Relaxed structures from a DFT study of these cases:
- Ge in place of one Cu atom in the top plane of the Cu(100) surface
- Ge in place of one Cu atom 1.8 Å below the Cu(100) surface
- Ge in place of one Cu atom 3.6 Å below the Cu(100) surface
- Ge in place of one Cu atom 5.4 Å below the Cu(100) surface

They can include metastable forms, forms that only their symmetry keeps from distorting, and reference structures, such as a clean host or a free molecule. Many lattices were held, and may come from another functional. Learned potentials proposed many of the starting structures, and made any amorphous part.

A slab (62 Cu and 1 Ge atoms), relaxed in rev-vdW-DF2 with the first 18 atoms held:
63
Lattice="7.6515 0 0 0 7.6515 0 0 0 24.3" pbc="T T F"
Cu 1.275 1.275 5.5
Cu 3.826 1.275 5.5
Cu 6.376 1.275 5.5
Cu 1.275 3.826 5.5
Cu 3.826 3.826 5.5
Cu 6.376 3.826 5.5
Cu 1.275 6.376 5.5
Cu 3.826 6.376 5.5
Cu 6.376 6.376 5.5
Cu 0 0 7.303
Cu 2.55 0 7.303
Cu 5.101 0 7.303
Cu 0 2.55 7.303
Cu 2.55 2.55 7.303
Cu 5.101 2.55 7.303
Cu 0 5.101 7.303
Cu 2.55 5.101 7.303
Cu 5.101 5.101 7.303
Cu 1.274 1.274 9.11
Cu 3.827 1.274 9.11
Cu 6.376 1.275 9.112
Cu 1.274 3.827 9.11
Cu 3.827 3.827 9.11
Cu 6.376 3.825 9.112
Cu 1.275 6.376 9.112
Cu 3.825 6.376 9.112
Cu 6.376 6.376 9.111
Cu 2.549 0.004 10.909
Cu 0.004 2.549 10.909
Cu 2.55 2.55 10.91
Cu 5.097 2.549 10.908
Cu 2.549 5.097 10.908
Cu 5.101 5.101 10.919
Cu 7.65 5.101 10.919
Cu 5.101 7.65 10.919
Cu 7.65 7.65 10.919
Cu 1.274 1.274 12.723
Cu 3.825 1.274 12.723
Cu 6.374 1.28 12.712
Cu 1.274 3.825 12.723
Cu 3.825 3.825 12.724
Cu 6.374 3.818 12.712
Cu 1.28 6.374 12.712
Cu 3.818 6.374 12.712
Cu 6.374 6.374 12.726
Cu 2.547 2.547 14.517
Cu 5.104 2.549 14.529
Cu 7.642 2.548 14.528
Cu 2.549 5.104 14.529
Cu 5.102 5.102 14.517
Cu 7.647 5.103 14.516
Cu 2.548 7.642 14.528
Cu 5.103 7.647 14.516
Cu 7.647 7.647 14.515
Cu 1.281 1.281 16.28
Cu 3.812 1.281 16.281
Cu 6.373 1.277 16.31
Cu 1.282 3.812 16.281
Cu 3.812 3.812 16.281
Cu 6.373 3.827 16.311
Cu 1.277 6.373 16.31
Cu 3.827 6.373 16.311
Ge 6.379 6.379 16.488

A slab (62 Cu and 1 Ge atoms), relaxed in rev-vdW-DF2 with the first 18 atoms held:
63
Lattice="7.6515 0 0 0 7.6515 0 0 0 24.3" pbc="T T F"
Cu 1.275 1.275 5.5
Cu 3.826 1.275 5.5
Cu 6.376 1.275 5.5
Cu 1.275 3.826 5.5
Cu 3.826 3.826 5.5
Cu 6.376 3.826 5.5
Cu 1.275 6.376 5.5
Cu 3.826 6.376 5.5
Cu 6.376 6.376 5.5
Cu 0 0 7.303
Cu 2.55 0 7.303
Cu 5.101 0 7.303
Cu 0 2.55 7.303
Cu 2.55 2.55 7.303
Cu 5.101 2.55 7.303
Cu 0 5.101 7.303
Cu 2.55 5.101 7.303
Cu 5.101 5.101 7.303
Cu 1.275 1.276 9.112
Cu 3.826 1.274 9.115
Cu 6.376 1.276 9.112
Cu 1.274 3.826 9.115
Cu 3.826 3.826 9.117
Cu 6.377 3.826 9.115
Cu 1.275 6.376 9.112
Cu 3.826 6.377 9.115
Cu 6.376 6.376 9.112
Cu 0 0 10.921
Cu 2.551 0 10.923
Cu 5.101 0 10.923
Cu 0 2.551 10.923
Cu 2.55 2.55 10.921
Cu 5.101 2.55 10.921
Cu 0 5.101 10.923
Cu 2.55 5.101 10.921
Cu 5.101 5.101 10.921
Cu 1.288 1.288 12.734
Cu 3.826 1.282 12.735
Cu 6.364 1.288 12.734
Cu 1.282 3.826 12.735
Cu 3.826 3.826 12.732
Cu 6.37 3.826 12.735
Cu 1.288 6.364 12.734
Cu 3.826 6.37 12.735
Cu 6.364 6.364 12.734
Ge 0 0 14.559
Cu 2.576 0 14.561
Cu 5.075 0 14.561
Cu 0 2.576 14.561
Cu 2.561 2.561 14.558
Cu 5.091 2.561 14.558
Cu 0 5.076 14.561
Cu 2.561 5.091 14.558
Cu 5.091 5.091 14.558
Cu 1.296 1.296 16.339
Cu 3.826 1.282 16.332
Cu 6.356 1.296 16.339
Cu 1.283 3.826 16.332
Cu 3.826 3.826 16.335
Cu 6.369 3.826 16.332
Cu 1.296 6.356 16.339
Cu 3.826 6.369 16.332
Cu 6.356 6.356 16.339

A slab (62 Cu and 1 Ge atoms), relaxed in rev-vdW-DF2 with the first 18 atoms held:
63
Lattice="7.6515 0 0 0 7.6515 0 0 0 24.3" pbc="T T F"
Cu 1.275 1.275 5.5
Cu 3.826 1.275 5.5
Cu 6.376 1.275 5.5
Cu 1.275 3.826 5.5
Cu 3.826 3.826 5.5
Cu 6.376 3.826 5.5
Cu 1.275 6.376 5.5
Cu 3.826 6.376 5.5
Cu 6.376 6.376 5.5
Cu 0 0 7.303
Cu 2.55 0 7.303
Cu 5.101 0 7.303
Cu 0 2.55 7.303
Cu 2.55 2.55 7.303
Cu 5.101 2.55 7.303
Cu 0 5.101 7.303
Cu 2.55 5.101 7.303
Cu 5.101 5.101 7.303
Cu 1.275 1.275 9.102
Cu 3.827 1.276 9.111
Cu 6.374 1.276 9.11
Cu 1.276 3.827 9.111
Cu 3.826 3.826 9.115
Cu 6.375 3.827 9.115
Cu 1.275 6.375 9.11
Cu 3.826 6.375 9.115
Cu 6.375 6.375 9.114
Cu 5.101 0 10.927
Cu 2.561 2.561 10.91
Cu 5.101 2.551 10.928
Cu 7.639 2.561 10.909
Cu 0 5.101 10.927
Cu 2.551 5.101 10.928
Cu 5.102 5.102 10.926
Cu 2.561 7.639 10.909
Cu 7.639 7.639 10.909
Ge 1.274 1.274 12.743
Cu 3.837 3.837 12.748
Cu 6.367 3.837 12.748
Cu 3.837 6.368 12.748
Cu 6.367 6.367 12.748
Cu 3.844 1.276 12.751
Cu 6.359 1.276 12.751
Cu 1.276 3.844 12.751
Cu 1.276 6.359 12.75
Cu 2.559 2.559 14.588
Cu 5.102 2.554 14.569
Cu 7.643 2.559 14.589
Cu 2.554 5.103 14.569
Cu 5.103 5.103 14.569
Cu 7.65 5.103 14.57
Cu 2.559 7.643 14.589
Cu 5.102 7.65 14.57
Cu 7.643 7.643 14.59
Cu 1.277 1.277 16.348
Cu 3.833 1.277 16.334
Cu 6.37 1.277 16.335
Cu 1.277 3.834 16.334
Cu 3.83 3.83 16.329
Cu 6.374 3.83 16.33
Cu 1.277 6.371 16.335
Cu 3.83 6.374 16.33
Cu 6.374 6.374 16.332

A slab (62 Cu and 1 Ge atoms), relaxed in rev-vdW-DF2 with the first 18 atoms held:
63
Lattice="7.6515 0 0 0 7.6515 0 0 0 24.3" pbc="T T F"
Cu 1.275 1.275 5.5
Cu 3.826 1.275 5.5
Cu 6.376 1.275 5.5
Cu 1.275 3.826 5.5
Cu 3.826 3.826 5.5
Cu 6.376 3.826 5.5
Cu 1.275 6.376 5.5
Cu 3.826 6.376 5.5
Cu 6.376 6.376 5.5
Cu 0 0 7.303
Cu 2.55 0 7.303
Cu 5.101 0 7.303
Cu 0 2.55 7.303
Cu 2.55 2.55 7.303
Cu 5.101 2.55 7.303
Cu 0 5.101 7.303
Cu 2.55 5.101 7.303
Cu 5.101 5.101 7.303
Cu 1.289 1.289 9.111
Cu 3.826 1.277 9.119
Cu 6.363 1.289 9.111
Cu 1.277 3.826 9.119
Cu 3.826 3.826 9.118
Cu 6.375 3.826 9.119
Cu 1.289 6.363 9.111
Cu 3.826 6.375 9.119
Cu 6.363 6.363 9.111
Ge 0 0 10.944
Cu 2.569 0 10.941
Cu 5.082 0 10.941
Cu 0 2.569 10.941
Cu 2.56 2.56 10.942
Cu 5.091 2.56 10.942
Cu 0 5.083 10.941
Cu 2.56 5.092 10.942
Cu 5.091 5.092 10.942
Cu 1.288 1.289 12.775
Cu 3.826 1.276 12.766
Cu 6.363 1.289 12.775
Cu 1.276 3.826 12.766
Cu 3.826 3.826 12.768
Cu 6.375 3.826 12.766
Cu 1.288 6.363 12.775
Cu 3.826 6.375 12.766
Cu 6.363 6.363 12.775
Cu 0 0 14.595
Cu 2.55 0 14.585
Cu 5.102 0 14.585
Cu 0 2.55 14.585
Cu 2.551 2.551 14.583
Cu 5.101 2.551 14.583
Cu 0 5.102 14.585
Cu 2.551 5.101 14.583
Cu 5.101 5.101 14.583
Cu 1.277 1.278 16.343
Cu 3.826 1.275 16.344
Cu 6.374 1.278 16.343
Cu 1.275 3.827 16.345
Cu 3.826 3.826 16.341
Cu 6.377 3.826 16.345
Cu 1.278 6.375 16.344
Cu 3.826 6.377 16.345
Cu 6.374 6.374 16.344
